Relaxed structures from a DFT study of Ti at the Σ3 (110) twist grain boundary in bcc Mo

They can include metastable forms and reference structures, such as a clean host or a free molecule. Learned potentials proposed many of the starting structures, and made any amorphous part.

A bicrystal and its third vector (Mo77Ti), relaxed in r2SCAN:
78
Lattice="7.7178 0 -0.0029 0 5.4573 -0.0002 -1.3047 -1.0309 29.1045" pbc="T T T"
Mo 3.857 1.381 0.015
Mo 3.858 4.111 0.011
Mo 1.275 0.448 0.077
Mo 6.439 2.3 0.074
Mo 1.274 3.178 0.083
Mo 6.44 5.027 0.08
Mo 5.143 0.465 2.269
Mo -0.003 1.373 2.29
Mo 2.57 2.285 2.269
Mo 5.142 3.193 2.275
Mo -0.002 4.102 2.286
Mo 2.571 5.014 2.275
Mo 1.285 0.464 4.5
Mo 3.856 1.374 4.498
Mo 6.426 2.286 4.501
Mo 1.285 3.193 4.503
Mo 3.855 4.103 4.488
Mo 6.426 5.014 4.504
Mo 5.135 0.458 6.727
Mo -0.004 1.374 6.731
Mo 2.574 2.291 6.729
Mo 5.14 3.191 6.739
Mo -0.004 4.103 6.727
Mo 2.57 5.014 6.739
Mo 1.293 0.465 8.941
Mo 6.414 2.284 8.941
Mo 3.854 1.374 8.963
Mo 1.281 3.185 8.969
Mo 3.853 4.103 8.958
Mo 6.427 5.02 8.97
Mo 5.124 0.454 11.178
Ti -0.005 1.375 11.169
Mo 2.583 2.293 11.179
Mo 5.139 3.177 11.186
Mo -0.005 4.104 11.167
Mo 2.567 5.028 11.186
Mo 6.441 -0.412 13.363
Mo 1.285 0.469 13.398
Mo 3.853 1.358 13.449
Mo 6.419 2.289 13.394
Mo 1.265 3.17 13.369
Mo 3.852 4.087 13.451
Mo 5.131 -0.515 15.734
Mo 2.573 0.36 15.749
Mo -0.01 1.315 15.679
Mo 5.121 2.223 15.746
Mo 2.565 3.097 15.741
Mo -0.01 4.043 15.682
Mo 1.268 -0.523 17.94
Mo 6.415 0.385 17.938
Mo 1.271 2.204 17.938
Mo 6.419 3.111 17.94
Mo 3.844 4.022 17.95
Mo 3.845 1.293 17.953
Mo 5.131 -0.524 20.166
Mo 2.555 0.381 20.164
Mo -0.019 1.294 20.159
Mo 5.131 2.206 20.165
Mo 2.555 3.11 20.165
Mo -0.019 4.022 20.157
Mo 1.263 -0.531 22.397
Mo 6.412 0.381 22.403
Mo 3.839 1.294 22.398
Mo 1.262 2.198 22.397
Mo 6.412 3.11 22.403
Mo 3.839 4.023 22.398
Mo 5.124 -0.53 24.622
Mo 2.549 0.381 24.611
Mo -0.024 1.292 24.622
Mo 5.125 2.198 24.622
Mo 2.549 3.109 24.612
Mo -0.025 4.021 24.623
Mo 1.269 -0.54 26.819
Mo 3.823 1.301 26.816
Mo 1.268 2.188 26.821
Mo 3.824 4.03 26.817
Mo 6.405 0.37 26.885
Mo 6.405 3.098 26.883
